Relaxed structures: P63/mmc InSe(0001) on R-3m RbLaSe2(0001)

8 cells of InSe(0001) on 6 of RbLaSe2(0001), with [11-20] along [1-100]; the film is strained by −4.4% and −4.4% in the plane and +2.6% along its normal. The learned potential PET-MAD placed the film on the substrate, for up to three pairs of terminations. DFT then relaxed up to 6 Å on each side of the interface, with the rest of the substrate held and the rest of the film rigid, and the same atoms of each slab alone.

The interface (48 In, 18 La, 18 Rb and 84 Se atoms), relaxed in r2SCAN+rVV10:
168
Lattice="-6.6642 -3.8476 0 6.6642 -11.5427 0 0 0 64" pbc="T T F"
Rb 2.189 -11.564 7.6
Rb -0.032 -7.716 7.6
Rb -2.254 -3.869 7.6
Se 0 -12.825 9.641
Se 4.432 -12.83 9.6
Se -2.221 -8.977 9.641
Se 2.211 -8.982 9.6
Se -4.442 -5.13 9.641
Se -0.01 -5.135 9.6
La 2.197 -14.12 11.241
La -0.025 -10.273 11.241
La 4.462 -10.25 11.201
La -2.246 -6.425 11.241
La 2.24 -6.402 11.201
La 0.019 -2.554 11.201
Se 2.221 -11.543 12.832
Se 0 -7.695 12.832
Se 4.443 -7.695 12.832
Se -2.221 -3.848 12.832
Se 2.221 -3.848 12.832
Se 0 0 12.832
Rb 0 -12.825 15.16
Rb -2.221 -8.978 15.16
Rb 2.221 -8.978 15.16
Rb -4.443 -5.13 15.16
Rb 0 -5.13 15.16
Rb -2.221 -1.283 15.16
Se 0 -10.26 17.489
Se 4.443 -10.26 17.489
Se -2.221 -6.413 17.489
Se 2.221 -6.413 17.489
Se -4.443 -2.565 17.489
Se 0 -2.565 17.489
La 2.221 -11.543 19.103
La 0 -7.695 19.103
La 4.443 -7.695 19.103
La -2.221 -3.848 19.103
La 2.221 -3.848 19.103
La 0 0 19.103
Se 0 -12.825 20.718
Se -2.221 -8.978 20.718
Se 2.221 -8.978 20.718
Se -4.443 -5.13 20.718
Se 0 -5.13 20.718
Se -2.221 -1.283 20.718
Rb 0 -10.26 23.046
Rb 4.443 -10.26 23.046
Rb -2.221 -6.413 23.046
Rb 2.221 -6.413 23.046
Rb -4.443 -2.565 23.046
Rb 0 -2.565 23.046
Se -4.42 -7.679 25.332
Se -0.009 -7.701 25.333
Se -2.239 -3.85 25.334
Se 0.012 -15.371 25.352
Se 2.195 -11.554 25.354
Se -2.2 -11.532 25.351
La 4.458 -12.813 26.94
La 2.239 -8.965 26.942
La 0.019 -5.111 26.918
La -0.034 -12.836 27.006
La -2.232 -8.972 26.986
La -4.457 -5.144 26.985
Se 2.223 -6.399 28.507
Se -0.005 -2.571 28.528
Se 4.413 -10.275 28.563
Se 0 -10.223 28.576
Se -2.196 -6.39 28.57
Se -4.428 -2.583 28.555
Rb 2.131 -11.619 30.55
Rb 0.087 -7.58 30.591
Rb -2.17 -3.821 30.6
Se -0.52 -12.805 33.548
Se -3.859 -7.027 33.531
Se -0.537 -1.275 33.541
Se 2.787 -7.032 33.551
Se -0.535 -5.117 33.61
Se -3.887 -3.162 33.623
Se 2.826 -10.842 33.723
Se -0.549 -8.988 33.661
In -4.987 -5.142 34.941
In 1.72 -5.094 34.944
In 1.652 -12.787 34.998
In -1.678 -10.943 34.965
In 5.107 -10.889 34.975
In 1.679 -8.889 35.01
In -1.684 -7.031 34.975
In -1.644 -3.162 34.97
In -1.648 -10.883 37.74
In 5.027 -10.88 37.744
In -1.648 -7.03 37.744
In -4.978 -5.111 37.729
In 1.689 -5.106 37.73
In -1.643 -3.183 37.742
In 1.684 -12.806 37.754
In 1.687 -8.95 37.759
Se -0.534 -12.803 39.104
Se 2.799 -10.88 39.104
Se -0.534 -8.956 39.104
Se -3.866 -7.032 39.104
Se 2.799 -7.032 39.104
Se -0.534 -5.108 39.104
Se -3.866 -3.185 39.104
Se -0.534 -1.261 39.104
Se 1.691 -12.8 42.275
Se -1.641 -10.877 42.275
Se 5.023 -10.877 42.275
Se 1.691 -8.953 42.275
Se -1.641 -7.029 42.275
Se -4.973 -5.105 42.275
Se 1.691 -5.105 42.275
Se -1.641 -3.181 42.275
In -0.53 -12.801 43.639
In 2.802 -10.877 43.639
In -0.531 -8.953 43.639
In -3.863 -7.029 43.639
In 2.802 -7.029 43.639
In -0.53 -5.106 43.639
In -3.863 -3.182 43.639
In -0.531 -1.258 43.639
In -0.535 -12.803 46.416
In 2.797 -10.879 46.416
In -0.535 -8.955 46.416
In -3.867 -7.031 46.416
In 2.797 -7.031 46.416
In -0.535 -5.108 46.416
In -3.867 -3.184 46.416
In -0.535 -1.26 46.416
Se 1.687 -12.803 47.779
Se -1.646 -10.879 47.779
Se 5.019 -10.879 47.779
Se 1.687 -8.955 47.779
Se -1.646 -7.031 47.779
Se -4.978 -5.108 47.779
Se 1.687 -5.108 47.779
Se -1.646 -3.184 47.779
Se -0.534 -12.799 50.952
Se 2.798 -10.875 50.952
Se -0.534 -8.951 50.952
Se -3.866 -7.028 50.952
Se 2.798 -7.028 50.952
Se -0.534 -5.104 50.952
Se -3.866 -3.18 50.952
Se -0.534 -1.256 50.952
In 1.688 -12.8 52.314
In -1.645 -10.876 52.314
In 5.02 -10.876 52.314
In 1.688 -8.952 52.314
In -1.645 -7.028 52.314
In -4.977 -5.104 52.314
In 1.688 -5.104 52.314
In -1.645 -3.181 52.314
In 1.697 -12.803 55.087
In -1.635 -10.879 55.087
In 5.029 -10.879 55.087
In 1.697 -8.956 55.087
In -1.635 -7.032 55.087
In -4.967 -5.108 55.087
In 1.697 -5.108 55.087
In -1.635 -3.184 55.087
Se -0.523 -12.804 56.451
Se 2.809 -10.88 56.451
Se -0.523 -8.957 56.451
Se -3.855 -7.033 56.451
Se 2.809 -7.033 56.451
Se -0.523 -5.109 56.451
Se -3.855 -3.185 56.451
Se -0.523 -1.261 56.451

The strained slab of P63/mmc InSe(0001) alone (48 In and 48 Se atoms), relaxed in r2SCAN+rVV10:
96
Lattice="-6.6642 -3.8476 0 6.6642 -11.5427 0 0 0 36" pbc="T T F"
Se -0.529 -12.792 6.578
Se 2.803 -10.87 6.577
Se -0.529 -8.947 6.578
Se -3.861 -7.022 6.578
Se 2.803 -7.021 6.578
Se -0.527 -5.1 6.578
Se -3.861 -3.175 6.579
Se -0.529 -1.251 6.579
In 1.691 -12.794 7.943
In -1.641 -10.87 7.943
In 5.024 -10.87 7.943
In 1.691 -8.948 7.942
In -1.64 -7.023 7.943
In -4.972 -5.099 7.943
In 1.692 -5.099 7.943
In -1.64 -3.175 7.943
In 1.683 -12.79 10.716
In -1.649 -10.867 10.716
In 5.016 -10.867 10.716
In 1.683 -8.943 10.716
In -1.649 -7.019 10.717
In -4.981 -5.095 10.716
In 1.683 -5.095 10.716
In -1.649 -3.171 10.716
Se -0.539 -12.79 12.076
Se 2.793 -10.866 12.076
Se -0.539 -8.942 12.076
Se -3.871 -7.018 12.076
Se 2.794 -7.018 12.076
Se -0.539 -5.095 12.076
Se -3.871 -3.171 12.076
Se -0.539 -1.247 12.076
Se 1.686 -12.786 15.247
Se -1.646 -10.863 15.247
Se 5.018 -10.863 15.247
Se 1.686 -8.939 15.247
Se -1.646 -7.015 15.247
Se -4.978 -5.091 15.247
Se 1.686 -5.091 15.247
Se -1.646 -3.167 15.247
In -0.536 -12.787 16.611
In 2.797 -10.863 16.611
In -0.535 -8.939 16.611
In -3.868 -7.016 16.611
In 2.797 -7.016 16.611
In -0.536 -5.092 16.611
In -3.868 -3.168 16.611
In -0.535 -1.244 16.611
In -0.54 -12.789 19.388
In 2.792 -10.865 19.388
In -0.54 -8.941 19.388
In -3.872 -7.017 19.388
In 2.792 -7.017 19.388
In -0.54 -5.094 19.388
In -3.872 -3.17 19.388
In -0.54 -1.246 19.388
Se 1.682 -12.789 20.752
Se -1.651 -10.865 20.752
Se 5.014 -10.865 20.752
Se 1.682 -8.941 20.752
Se -1.651 -7.018 20.752
Se -4.983 -5.094 20.752
Se 1.681 -5.094 20.752
Se -1.651 -3.17 20.752
Se -0.539 -12.785 23.924
Se 2.793 -10.861 23.924
Se -0.539 -8.938 23.924
Se -3.871 -7.014 23.924
Se 2.793 -7.014 23.924
Se -0.539 -5.09 23.924
Se -3.871 -3.166 23.924
Se -0.539 -1.242 23.924
In 1.682 -12.786 25.286
In -1.65 -10.862 25.286
In 5.015 -10.862 25.286
In 1.683 -8.938 25.286
In -1.65 -7.014 25.286
In -4.982 -5.091 25.286
In 1.683 -5.091 25.286
In -1.65 -3.167 25.286
In 1.692 -12.789 28.059
In -1.64 -10.865 28.059
In 5.024 -10.865 28.059
In 1.692 -8.942 28.059
In -1.64 -7.018 28.059
In -4.972 -5.094 28.059
In 1.692 -5.094 28.059
In -1.64 -3.17 28.059
Se -0.528 -12.79 29.423
Se 2.804 -10.867 29.423
Se -0.528 -8.943 29.423
Se -3.86 -7.019 29.423
Se 2.804 -7.019 29.423
Se -0.528 -5.095 29.423
Se -3.86 -3.171 29.423
Se -0.528 -1.248 29.423
